Relaxed structures: Ia-3 Gd2O3(110) on P-4m2 CdZnTe2(112) [zincblende (110)]

2 cells of Gd2O3(110) on 3 of CdZnTe2(112), with [001] along [20-1]; the film is strained by +2.2% and +1.3% in the plane and −1.1% along its normal. The learned potential PET-MAD placed the film on the substrate, for up to three pairs of terminations. DFT then relaxed up to 6 Å on each side of the interface, with the rest of the substrate held and the rest of the film rigid, and the same atoms of each slab alone.

The strained slab of Ia-3 Gd2O3(110) alone (80 Gd and 120 O atoms), relaxed in r2SCAN+rVV10:
200
Lattice="6.2657 8.9427 0 -12.5314 8.9427 0 0 0 30.24" pbc="T T F"
O 0.272 2.244 6.522
O -2.861 11.187 6.522
O -2.74 4.251 6.594
O -5.873 13.194 6.594
Gd -3.244 6.415 6.723
Gd -6.376 15.358 6.723
O -8.78 9.471 6.781
O 0.619 9.471 6.781
Gd -0.426 4.31 6.904
O 4.94 8.35 6.868
O -4.459 8.35 6.868
Gd -6.684 8.844 6.924
Gd 2.715 8.844 6.924
Gd -3.559 13.253 6.904
O 1.803 4.564 7.107
Gd -10.115 11.256 7.067
Gd -0.717 11.256 7.067
O -1.329 13.507 7.107
O -1.178 6.592 7.179
O -4.311 15.534 7.179
Gd -0.61 1.11 8.244
Gd -3.743 10.053 8.244
O -7.349 7.481 8.436
O 2.049 7.481 8.436
O -4.22 5.746 8.516
Gd -9.597 8.084 8.53
Gd -0.198 8.084 8.53
O -6.116 10.17 8.521
O 3.283 10.17 8.521
O -7.353 14.688 8.516
Gd -3.369 3.536 8.619
Gd -6.502 12.479 8.619
O -8.749 12.101 8.739
O 0.649 12.1 8.739
O -1.002 3.397 8.811
Gd -6.491 5.328 8.848
Gd 2.907 5.328 8.848
O -10.889 10 8.758
O -1.49 10 8.758
O -4.134 12.339 8.811
O -1.225 6.754 10.186
O -4.358 15.697 10.186
Gd -6.449 8.691 10.305
Gd 2.949 8.691 10.305
O -4.091 8.884 10.256
O 5.308 8.884 10.256
O 1.647 4.252 10.43
O -1.485 13.195 10.43
Gd -3.524 6.644 10.525
Gd -9.8 11.104 10.514
Gd -0.401 11.104 10.514
Gd -6.657 15.587 10.525
O -8.725 9.021 10.572
O 0.674 9.021 10.572
O -2.971 4.39 10.734
Gd -0.613 4.58 10.733
O -6.104 13.333 10.734
Gd -3.745 13.522 10.733
O -5.854 6.56 10.823
O 3.545 6.56 10.823
Gd -10.01 7.911 12.14
Gd -0.611 7.911 12.14
O -6.081 9.819 12.207
O 3.318 9.819 12.207
O -8.704 12.229 12.198
O 0.694 12.229 12.198
O -10.86 10.144 12.306
O -1.462 10.144 12.306
Gd -0.589 0.779 12.367
O -0.944 3.071 12.428
Gd -6.867 5.228 12.369
Gd 2.532 5.228 12.369
Gd -3.721 9.722 12.367
O -4.077 12.014 12.428
O 0.282 5.82 12.539
O -2.847 7.516 12.527
O -2.851 14.762 12.539
O -5.979 16.458 12.527
Gd -3.313 3.132 12.597
Gd -6.446 12.074 12.597
O -6.001 6.668 13.926
O 3.397 6.668 13.926
O -8.965 8.663 14.013
O 0.433 8.663 14.013
Gd -9.573 10.973 14.011
Gd -0.175 10.973 14.011
O -2.721 4.73 14.145
O -5.854 13.673 14.145
Gd -0.398 4.409 14.241
Gd -6.665 8.88 14.24
Gd 2.734 8.88 14.24
Gd -3.531 13.351 14.241
O 1.925 4.086 14.338
O -1.208 13.029 14.338
Gd -3.757 6.784 14.47
O -4.364 9.095 14.468
O 5.034 9.095 14.468
Gd -6.89 15.727 14.47
O -7.327 11.089 14.555
O 2.071 11.089 14.555
O -1.081 2.996 15.943
Gd -6.88 5.685 15.885
Gd 2.519 5.685 15.885
O -4.214 11.938 15.943
O -10.482 10.241 15.954
O -1.084 10.241 15.954
Gd -3.329 3.585 16.113
O 0.145 5.747 16.053
Gd -9.606 8.036 16.115
Gd -0.208 8.036 16.115
Gd -6.462 12.528 16.113
O -2.988 14.689 16.053
O -2.469 7.613 16.174
O -5.601 16.556 16.174
Gd -0.187 0.901 16.342
O -4.623 5.527 16.282
O -7.248 7.94 16.275
O 2.151 7.94 16.275
Gd -3.32 9.844 16.342
O -7.756 14.47 16.282
O -7.503 11.219 17.669
O 1.895 11.219 17.669
Gd -0.191 4.238 17.755
O 2.172 4.428 17.755
Gd -3.324 13.181 17.755
O -0.961 13.37 17.755
O -4.602 8.739 17.895
O 4.796 8.739 17.895
Gd -3.53 6.641 17.987
Gd -9.799 11.115 17.986
Gd -0.401 11.115 17.986
Gd -6.663 15.584 17.987
O -2.459 4.545 18.078
O -5.592 13.487 18.078
O -9.236 8.86 18.217
O 0.162 8.86 18.217
Gd -6.873 9.051 18.216
Gd 2.525 9.051 18.216
O 0.441 2.067 18.303
O -2.692 11.009 18.303
Gd -3.754 3.421 19.577
O 0.171 5.397 19.636
O -2.421 7.765 19.625
Gd -6.887 12.363 19.577
O -2.962 14.339 19.636
O -5.554 16.708 19.625
O -4.623 5.683 19.742
O -7.756 14.626 19.742
Gd -0.626 0.759 19.798
Gd -6.851 5.258 19.783
Gd 2.548 5.258 19.783
Gd -3.759 9.701 19.798
O -7.209 7.519 19.859
O 2.189 7.519 19.859
Gd -9.557 7.597 19.991
Gd -0.159 7.597 19.991
O -5.983 10.274 19.959
O 3.415 10.274 19.959
O -9.116 11.963 19.993
O 0.283 11.963 19.993
O 0.226 2.252 21.34
O -2.656 4.263 21.332
O -2.907 11.194 21.34
O -5.789 13.206 21.332
Gd -3.308 6.559 21.425
Gd -6.441 15.502 21.425
O -8.944 9.208 21.562
O 0.455 9.208 21.562
Gd -0.399 4.449 21.698
O -4.324 8.571 21.725
O 5.075 8.571 21.725
Gd -3.532 13.392 21.698
Gd -6.598 8.861 21.753
Gd 2.801 8.861 21.753
O 1.893 4.63 21.858
O -1.24 13.573 21.858
O -1.064 6.677 22.021
Gd -10.002 11.255 21.983
Gd -0.603 11.255 21.983
O -4.197 15.619 22.021
Gd -0.62 1.384 23.161
O -4.26 5.761 23.228
Gd -3.753 10.326 23.161
O -6.033 10.397 23.152
O 3.365 10.397 23.152
O -7.393 14.704 23.228
Gd -3.308 3.571 23.3
O -7.453 7.361 23.33
O 1.945 7.361 23.33
Gd -9.562 8.129 23.3
Gd -0.164 8.129 23.3
Gd -6.441 12.514 23.3
O -8.719 12.251 23.439
O 0.679 12.251 23.439
Gd -6.313 5.407 23.477
Gd 3.086 5.407 23.477
O -11 9.754 23.515
O -1.602 9.754 23.515
O -1.059 3.532 23.589
O -4.192 12.475 23.589
